Relaxed structures: Fm-3m NaF(100) on P-421m BaS3(001)

9 cells of NaF(100) on 2 of BaS3(001), with [01-1] along [110]; the film is strained by +0.7% and +0.7% in the plane and +0.0% along its normal. The learned potential PET-MAD placed the film on the substrate, for up to three pairs of terminations. DFT then relaxed up to 6 Å on each side of the interface, with the rest of the substrate held and the rest of the film rigid, and the same atoms of each slab alone.

The interface (20 Ba, 72 F, 72 Na and 60 S atoms), relaxed in r2SCAN+rVV10:
224
Lattice="6.8689 6.8689 0 -6.8689 6.8689 0 0 0 53.76" pbc="T T F"
S -1.218 2.229 7.289
S 1.2 4.654 7.301
S -1.218 9.098 7.289
S 1.2 11.523 7.301
S -0.012 3.437 8.466
S -0.012 10.306 8.466
Ba -0.005 0.014 9.156
Ba -3.438 3.442 9.154
Ba 3.431 3.442 9.154
Ba -0.005 6.883 9.156
S -3.431 6.87 10.025
S 3.437 6.87 10.025
S -2.194 5.627 11.124
S 4.675 5.627 11.124
S -4.672 8.108 11.127
S 2.197 8.108 11.127
S -1.246 2.189 11.39
S 1.236 4.675 11.386
S -1.246 9.058 11.39
S 1.236 11.544 11.386
S -0.002 3.432 12.505
S -0.002 10.301 12.505
Ba 0 0 13.365
Ba -3.434 3.434 13.365
Ba 3.434 3.434 13.365
Ba 0 6.869 13.365
S -3.434 6.869 14.229
S 3.434 6.869 14.229
S -2.204 5.638 15.351
S 4.665 5.638 15.351
S -4.665 8.1 15.351
S 2.204 8.1 15.351
S -1.231 2.204 15.542
S 1.231 4.665 15.542
S -1.231 9.072 15.542
S 1.231 11.534 15.542
S 0 3.434 16.665
S 0 10.303 16.665
Ba 0 0 17.529
Ba -3.434 3.434 17.529
Ba 3.434 3.434 17.529
Ba 0 6.869 17.529
S -3.434 6.869 18.392
S 3.434 6.869 18.392
S -2.204 5.638 19.515
S 4.665 5.638 19.515
S -4.665 8.1 19.515
S 2.204 8.1 19.515
S -1.231 2.204 19.706
S 1.231 4.665 19.706
S -1.231 9.072 19.706
S 1.231 11.534 19.706
S 0 3.434 20.829
S 0 10.303 20.829
Ba 0 0 21.692
Ba -3.434 3.434 21.692
Ba 3.434 3.434 21.692
Ba 0 6.869 21.692
S -3.417 6.869 22.518
S 3.422 6.86 22.518
S -2.162 5.622 23.61
S 2.172 8.109 23.613
S 4.647 5.63 23.666
S -4.642 8.098 23.667
S -1.223 2.162 23.881
S 1.229 11.568 23.889
S 1.26 4.641 23.99
S -1.254 9.089 23.981
S -0.01 3.378 25.037
S 0.014 10.345 25.038
Ba -3.425 3.433 25.807
Ba 0.015 6.875 25.93
Ba -0.001 13.735 25.886
Ba -3.43 10.292 26.006
S -3.315 6.761 26.497
S 3.344 6.958 26.51
S -2.132 5.493 27.645
S 4.592 5.819 27.729
S -4.567 7.886 27.722
S 2.173 8.236 27.66
F -1.105 3.366 30.403
F 1.173 5.642 30.42
F -1.093 7.97 30.424
F -3.393 10.242 30.415
F 1.181 10.248 30.406
Na 1.179 3.372 30.515
Na -5.664 5.683 30.522
Na -1.132 5.678 30.481
Na 3.482 5.675 30.481
Na -3.404 7.938 30.474
Na 1.212 7.934 30.482
Na 5.744 7.928 30.52
F -5.732 7.978 30.518
Na -1.098 10.239 30.517
Na 3.473 10.238 30.486
F -1.058 12.501 30.507
F -3.421 5.659 30.57
F 3.5 7.951 30.572
Na -1.108 3.37 32.749
F 1.186 3.378 32.763
F 3.474 5.649 32.761
Na -3.393 5.662 32.8
F -1.095 5.66 32.755
Na 1.188 5.663 32.752
Na -1.104 7.947 32.753
F 1.18 7.95 32.756
Na 3.477 7.948 32.801
Na -5.683 7.95 32.786
F -3.39 7.961 32.76
F 5.769 7.952 32.786
Na -3.392 10.239 32.754
F -1.101 10.233 32.764
Na 1.192 10.24 32.751
F 3.477 10.24 32.771
Na -1.101 12.529 32.783
F 1.184 12.526 32.787
F -1.101 3.373 35.045
F 1.19 5.662 35.044
F -1.101 7.948 35.044
F -3.39 10.24 35.045
F 1.19 10.237 35.046
Na 1.188 3.374 35.053
F -3.387 5.663 35.06
Na -1.096 5.66 35.052
Na 3.477 5.656 35.056
F 3.476 7.948 35.061
F -5.677 7.952 35.057
Na -3.388 7.954 35.055
Na 1.185 7.95 35.053
Na 5.77 7.952 35.063
Na -1.1 10.237 35.053
Na 3.479 10.24 35.058
F -1.103 12.528 35.056
Na 1.188 12.527 35.063
Na -1.1 3.371 37.338
F 1.189 3.371 37.338
Na -3.39 5.66 37.338
F -1.1 5.66 37.338
Na 1.189 5.66 37.338
F 3.479 5.66 37.338
Na -5.679 7.95 37.338
F -3.39 7.95 37.338
Na -1.1 7.95 37.338
F 1.189 7.95 37.338
Na 3.479 7.95 37.338
F 5.769 7.95 37.338
Na -3.39 10.24 37.338
F -1.1 10.24 37.338
Na 1.189 10.24 37.338
F 3.479 10.24 37.338
Na -1.1 12.529 37.338
F 1.189 12.529 37.338
F -1.1 3.371 39.611
Na 1.189 3.371 39.611
F -3.39 5.66 39.611
Na -1.1 5.66 39.611
F 1.189 5.66 39.611
Na 3.479 5.66 39.611
F -5.679 7.95 39.611
Na -3.39 7.95 39.611
F -1.1 7.95 39.611
Na 1.189 7.95 39.611
F 3.479 7.95 39.611
Na 5.769 7.95 39.611
F -3.39 10.24 39.611
Na -1.1 10.24 39.611
F 1.189 10.24 39.611
Na 3.479 10.24 39.611
F -1.1 12.529 39.611
Na 1.189 12.529 39.611
Na -1.1 3.371 41.883
F 1.189 3.371 41.883
Na -3.39 5.66 41.883
F -1.1 5.66 41.883
Na 1.189 5.66 41.883
F 3.479 5.66 41.883
Na -5.679 7.95 41.883
F -3.39 7.95 41.883
Na -1.1 7.95 41.883
F 1.189 7.95 41.883
Na 3.479 7.95 41.883
F 5.769 7.95 41.883
Na -3.39 10.24 41.883
F -1.1 10.24 41.883
Na 1.189 10.24 41.883
F 3.479 10.24 41.883
Na -1.1 12.529 41.883
F 1.189 12.529 41.883
F -1.094 3.375 44.167
Na 1.195 3.375 44.172
F -3.384 5.664 44.167
Na -1.094 5.664 44.172
F 1.196 5.664 44.167
Na 3.485 5.664 44.172
F -5.673 7.954 44.167
Na -3.384 7.954 44.172
F -1.094 7.954 44.167
Na 1.195 7.954 44.172
F 3.485 7.954 44.167
Na 5.774 7.954 44.172
F -3.384 10.243 44.167
Na -1.094 10.243 44.172
F 1.196 10.243 44.167
Na 3.485 10.243 44.172
F -1.094 12.533 44.167
Na 1.195 12.533 44.172
Na -1.1 3.37 46.442
Na -3.39 5.659 46.442
Na 1.189 5.659 46.442
Na -5.68 7.949 46.442
Na -1.1 7.949 46.442
Na 3.479 7.949 46.442
Na -3.39 10.239 46.442
Na 1.189 10.239 46.442
Na -1.1 12.528 46.442
F 1.19 3.37 46.476
F -1.1 5.66 46.476
F 3.48 5.66 46.476
F -3.389 7.95 46.476
F 1.19 7.95 46.476
F 5.769 7.95 46.476
F -1.1 10.239 46.476
F 3.48 10.239 46.476
F 1.19 12.529 46.476

The strained slab of Fm-3m NaF(100) alone (72 F and 72 Na atoms), relaxed in r2SCAN+rVV10:
144
Lattice="6.8689 6.8689 0 -6.8689 6.8689 0 0 0 30.24" pbc="T T F"
F -1.099 3.37 7.127
Na 1.192 3.37 7.143
F -3.389 5.659 7.128
Na -1.099 5.66 7.144
F 1.19 5.661 7.126
Na 3.48 5.66 7.143
F -5.678 7.949 7.127
Na -3.389 7.948 7.145
F -1.1 7.95 7.129
Na 1.19 7.95 7.144
F 3.479 7.95 7.128
Na 5.77 7.949 7.143
F -3.389 10.239 7.128
Na -1.099 10.239 7.142
F 1.19 10.239 7.128
Na 3.48 10.238 7.145
F -1.1 12.529 7.126
Na 1.19 12.528 7.144
Na -1.1 3.371 9.419
F 1.19 3.371 9.422
Na -3.388 5.66 9.419
F -1.099 5.661 9.422
Na 1.19 5.66 9.418
F 3.48 5.661 9.423
F -3.389 7.95 9.424
Na 3.48 7.95 9.419
F 5.77 7.95 9.422
Na -5.679 7.951 9.418
Na -1.1 7.95 9.421
F 1.19 7.951 9.424
Na -3.386 10.239 9.42
F -1.099 10.241 9.423
Na 1.192 10.24 9.419
F 3.48 10.24 9.423
Na -1.098 12.529 9.419
F 1.191 12.53 9.422
F -1.097 3.372 11.707
Na 1.192 3.372 11.707
F -3.387 5.661 11.708
Na -1.096 5.661 11.707
F 1.192 5.661 11.707
Na 3.481 5.661 11.708
Na -3.388 7.948 11.71
F -5.678 7.95 11.707
F -1.098 7.951 11.707
Na 1.192 7.951 11.708
F 3.482 7.951 11.708
Na 5.771 7.95 11.708
F -3.388 10.24 11.708
Na -1.098 10.24 11.708
F 1.192 10.241 11.708
Na 3.482 10.24 11.709
F -1.098 12.53 11.707
Na 1.192 12.53 11.707
Na -1.097 3.372 13.992
F 1.193 3.372 13.992
Na -3.386 5.661 13.992
F -1.097 5.661 13.992
Na 1.193 5.661 13.992
F 3.482 5.661 13.992
Na -5.676 7.951 13.992
F -3.386 7.951 13.992
Na -1.097 7.951 13.992
F 1.193 7.951 13.992
Na 3.482 7.951 13.992
F 5.772 7.951 13.992
Na -3.386 10.241 13.992
F -1.097 10.241 13.992
Na 1.193 10.241 13.992
F 3.482 10.241 13.992
Na -1.097 12.53 13.992
F 1.193 12.53 13.992
F -1.097 3.372 16.265
Na 1.193 3.372 16.265
F -3.386 5.661 16.265
Na -1.097 5.661 16.265
F 1.193 5.661 16.265
Na 3.482 5.661 16.265
F -5.676 7.951 16.265
Na -3.386 7.951 16.265
F -1.097 7.951 16.265
Na 1.193 7.951 16.265
F 3.482 7.951 16.265
Na 5.772 7.951 16.265
F -3.386 10.241 16.265
Na -1.097 10.241 16.265
F 1.193 10.241 16.265
Na 3.482 10.241 16.265
F -1.097 12.53 16.265
Na 1.193 12.53 16.265
Na -1.097 3.372 18.537
F 1.193 3.372 18.537
Na -3.386 5.661 18.537
F -1.097 5.661 18.537
Na 1.193 5.661 18.537
F 3.482 5.661 18.537
Na -5.676 7.951 18.537
F -3.386 7.951 18.537
Na -1.097 7.951 18.537
F 1.193 7.951 18.537
Na 3.482 7.951 18.537
F 5.772 7.951 18.537
Na -3.386 10.241 18.537
F -1.097 10.241 18.537
Na 1.193 10.241 18.537
F 3.482 10.241 18.537
Na -1.097 12.53 18.537
F 1.193 12.53 18.537
F -1.091 3.375 20.821
Na 1.199 3.375 20.826
F -3.38 5.665 20.821
Na -1.091 5.665 20.826
F 1.199 5.665 20.821
Na 3.488 5.665 20.826
F -5.67 7.955 20.821
Na -3.381 7.955 20.826
F -1.091 7.955 20.821
Na 1.199 7.955 20.826
F 3.489 7.955 20.821
Na 5.778 7.955 20.826
F -3.38 10.244 20.821
Na -1.091 10.244 20.826
F 1.199 10.244 20.821
Na 3.488 10.244 20.826
F -1.091 12.534 20.821
Na 1.199 12.534 20.826
Na -1.097 3.371 23.096
F 1.193 3.371 23.13
Na -3.387 5.66 23.096
F -1.096 5.661 23.13
Na 1.193 5.66 23.096
F 3.483 5.661 23.13
Na -5.676 7.95 23.096
F -3.386 7.951 23.13
Na -1.097 7.95 23.096
F 1.193 7.951 23.13
Na 3.482 7.95 23.096
F 5.773 7.951 23.13
Na -3.387 10.24 23.096
F -1.096 10.24 23.13
Na 1.193 10.24 23.096
F 3.483 10.24 23.13
Na -1.097 12.529 23.096
F 1.193 12.53 23.13
